Relaxed crystal structures

Ca4LaCu4O8Cl2 (I4/mmm), relaxed in r2SCAN+rVV10:
{"group": "I4/mmm", "cell": {"a": 3.889, "c": 33.764}, "sites": [["La", "2b", 0, 0, 0.5], ["Ca", "4e", 0, 0, 0.4026], ["Ca", "4e", 0, 0, 0.3123], ["Cu", "4e", 0, 0, 0.0508], ["Cu", "4e", 0, 0, 0.1393], ["O", "8g", 0, 0.5, 0.048], ["O", "8g", 0, 0.5, 0.1416], ["Cl", "4e", 0, 0, 0.221]]}

Ca3LaCu3O6Cl2 (I4mm), relaxed in r2SCAN+rVV10:
{"group": "I4mm", "cell": {"a": 3.909, "c": 27.435}, "sites": [["La", "2a", 0, 0, 0.5], ["Ca", "2a", 0, 0, 0.6189], ["Ca", "2a", 0, 0, 0.7287], ["Ca", "2a", 0, 0, 0.3812], ["Cu", "2a", 0, 0, 0.0609], ["Cu", "2a", 0, 0, 0.1703], ["Cu", "2a", 0, 0, 0.9407], ["O", "4b", 0, 0.5, 0.058], ["O", "4b", 0, 0.5, 0.1736], ["O", "4b", 0, 0.5, 0.9396], ["Cl", "2a", 0, 0, 0.2721], ["Cl", "2a", 0, 0, 0.8428]]}

Ca3YCu3O6Cl2 (I4mm), relaxed in r2SCAN+rVV10:
{"group": "I4mm", "cell": {"a": 3.871, "c": 27.084}, "sites": [["Y", "2a", 0, 0, 0.5], ["Ca", "2a", 0, 0, 0.6165], ["Ca", "2a", 0, 0, 0.7277], ["Ca", "2a", 0, 0, 0.3835], ["Cu", "2a", 0, 0, 0.0557], ["Cu", "2a", 0, 0, 0.168], ["Cu", "2a", 0, 0, 0.9464], ["O", "4b", 0, 0.5, 0.0527], ["O", "4b", 0, 0.5, 0.1714], ["O", "4b", 0, 0.5, 0.9443], ["Cl", "2a", 0, 0, 0.2721], ["Cl", "2a", 0, 0, 0.8448]]}

Ca7YCu6O12Cl4 (Amm2), relaxed in r2SCAN+rVV10:
{"group": "Amm2", "cell": {"a": 5.448, "b": 5.448, "c": 27.222}, "sites": [["Y", "2a", 0, 0, 0.0002], ["Ca", "2b", 0.5, 0, 0.5006], ["Ca", "2a", 0, 0, 0.1163], ["Ca", "2b", 0.5, 0, 0.6148], ["Ca", "2a", 0, 0, 0.2282], ["Ca", "2b", 0.5, 0, 0.7277], ["Ca", "2a", 0, 0, 0.8836], ["Ca", "2b", 0.5, 0, 0.3867], ["Cu", "2b", 0.5, 0, 0.0567], ["Cu", "2a", 0, 0, 0.5567], ["Cu", "2b", 0.5, 0, 0.1688], ["Cu", "2a", 0, 0, 0.6687], ["Cu", "2b", 0.5, 0, 0.9459], ["Cu", "2a", 0, 0, 0.4459], ["O", "8f", 0.2452, 0.2452, 0.0549], ["O", "8f", 0.2503, 0.2504, 0.1718], ["O", "8f", 0.2455, 0.2455, 0.9437], ["Cl", "2b", 0.5, 0, 0.2715], ["Cl", "2a", 0, 0, 0.7714], ["Cl", "2b", 0.5, 0, 0.8449], ["Cl", "2a", 0, 0, 0.3448]]}

Ca9YCu8O16Cl4 (Cmmm), relaxed in r2SCAN+rVV10:
{"group": "Cmmm", "cell": {"a": 5.44, "b": 33.507, "c": 5.44}, "sites": [["Y", "2a", 0, 0, 0], ["Ca", "2c", 0.5, 0, 0.5], ["Ca", "4i", 0, 0.0944, 0], ["Ca", "4j", 0, 0.407, 0.5], ["Ca", "4i", 0, 0.1861, 0], ["Ca", "4j", 0, 0.3144, 0.5], ["Cu", "4j", 0, 0.0465, 0.5], ["Cu", "4i", 0, 0.4535, 0], ["Cu", "4j", 0, 0.1374, 0.5], ["Cu", "4i", 0, 0.3626, 0], ["O", "16r", 0.2454, 0.045, 0.2454], ["O", "16r", 0.2503, 0.1396, 0.2503], ["Cl", "4j", 0, 0.22, 0.5], ["Cl", "4i", 0, 0.28, 0]]}

NaCa7Cu6O12Cl4 (Amm2), relaxed in r2SCAN+rVV10:
{"group": "Amm2", "cell": {"a": 5.386, "b": 5.385, "c": 27.56}, "sites": [["Ca", "2a", 0, 0, -0.0042], ["Ca", "2b", 0.5, 0, 0.5], ["Ca", "2a", 0, 0, 0.1135], ["Ca", "2b", 0.5, 0, 0.6146], ["Ca", "2a", 0, 0, 0.2296], ["Ca", "2b", 0.5, 0, 0.7301], ["Na", "2a", 0, 0, 0.8799], ["Ca", "2b", 0.5, 0, 0.3852], ["Cu", "2b", 0.5, 0, 0.0576], ["Cu", "2a", 0, 0, 0.5576], ["Cu", "2b", 0.5, 0, 0.1695], ["Cu", "2a", 0, 0, 0.6697], ["Cu", "2b", 0.5, 0, 0.9423], ["Cu", "2a", 0, 0, 0.442], ["O", "8f", 0.2499, 0.2498, 0.0583], ["O", "8f", 0.2506, 0.2496, 0.1721], ["O", "8f", 0.256, 0.255, 0.945], ["Cl", "2b", 0.5, 0, 0.2691], ["Cl", "2a", 0, 0, 0.7676], ["Cl", "2b", 0.5, 0, 0.8444], ["Cl", "2a", 0, 0, 0.3447]]}

Ca7AgCu6O12Cl4 (Amm2), relaxed in r2SCAN+rVV10:
{"group": "Amm2", "cell": {"a": 5.385, "b": 5.385, "c": 27.703}, "sites": [["Ca", "2a", 0, 0, -0.004], ["Ca", "2b", 0.5, 0, 0.5016], ["Ca", "2a", 0, 0, 0.1136], ["Ca", "2b", 0.5, 0, 0.615], ["Ca", "2a", 0, 0, 0.2289], ["Ca", "2b", 0.5, 0, 0.7295], ["Ag", "2a", 0, 0, 0.8757], ["Ca", "2b", 0.5, 0, 0.3869], ["Cu", "2b", 0.5, 0, 0.0584], ["Cu", "2a", 0, 0, 0.5583], ["Cu", "2b", 0.5, 0, 0.1696], ["Cu", "2a", 0, 0, 0.6698], ["Cu", "2b", 0.5, 0, 0.9424], ["Cu", "2a", 0, 0, 0.4425], ["O", "8f", 0.25, 0.2497, 0.059], ["O", "8f", 0.2505, 0.2497, 0.1723], ["O", "8f", 0.2577, 0.2575, 0.9467], ["Cl", "2b", 0.5, 0, 0.2693], ["Cl", "2a", 0, 0, 0.7676], ["Cl", "2b", 0.5, 0, 0.8451], ["Cl", "2a", 0, 0, 0.3452]]}

Ca7AgCu6O12Cl4 (P1), relaxed in r2SCAN+rVV10:
{"group": "P1", "cell": {"a": 5.452, "b": 5.469, "c": 13.964, "alpha": 79, "beta": 89.61, "gamma": 89.89}, "sites": [["Ca", "1a", 0, 0.004, 0.992], ["Ca", "1a", 0.5243, 0.5113, 0.0149], ["Ca", "1a", 0.012, 0.9009, 0.2287], ["Ca", "1a", 0.5128, 0.4005, 0.2358], ["Ca", "1a", 0.0073, 0.7903, 0.4587], ["Ca", "1a", 0.5084, 0.2887, 0.4615], ["Ca", "1a", 0.5048, 0.6178, 0.7753], ["Cu", "1a", 0.095, 0.2713, 0.7131], ["Cu", "1a", 0.5108, 0.9543, 0.1199], ["Cu", "1a", 0.0139, 0.4524, 0.12], ["Cu", "1a", 0.5101, 0.8458, 0.3447], ["Cu", "1a", 0.01, 0.3467, 0.3433], ["Cu", "1a", -0.0099, 0.5445, 0.8839], ["Ag", "1a", 0.4854, 0.0476, 0.8881], ["O", "1a", 0.2574, 0.2032, 0.1095], ["O", "1a", 0.7608, 0.2028, 0.1236], ["O", "1a", 0.264, 0.6998, 0.1237], ["O", "1a", 0.7648, 0.7043, 0.1237], ["O", "1a", 0.2597, 0.0954, 0.3473], ["O", "1a", 0.7599, 0.0933, 0.3528], ["O", "1a", 0.2598, 0.5922, 0.35], ["O", "1a", 0.7599, 0.5918, 0.3507], ["O", "1a", 0.1855, 0.296, 0.8443], ["O", "1a", 0.7177, 0.3392, 0.8962], ["O", "1a", 0.2653, 0.7282, 0.9], ["O", "1a", 0.7723, 0.7888, 0.9028], ["Cl", "1a", 0.4991, 0.7425, 0.5425], ["Cl", "1a", 0.0136, 0.2557, 0.5483], ["Cl", "1a", 0.5168, 0.1641, 0.6842], ["Cl", "1a", -0.009, 0.6988, 0.6837]]}
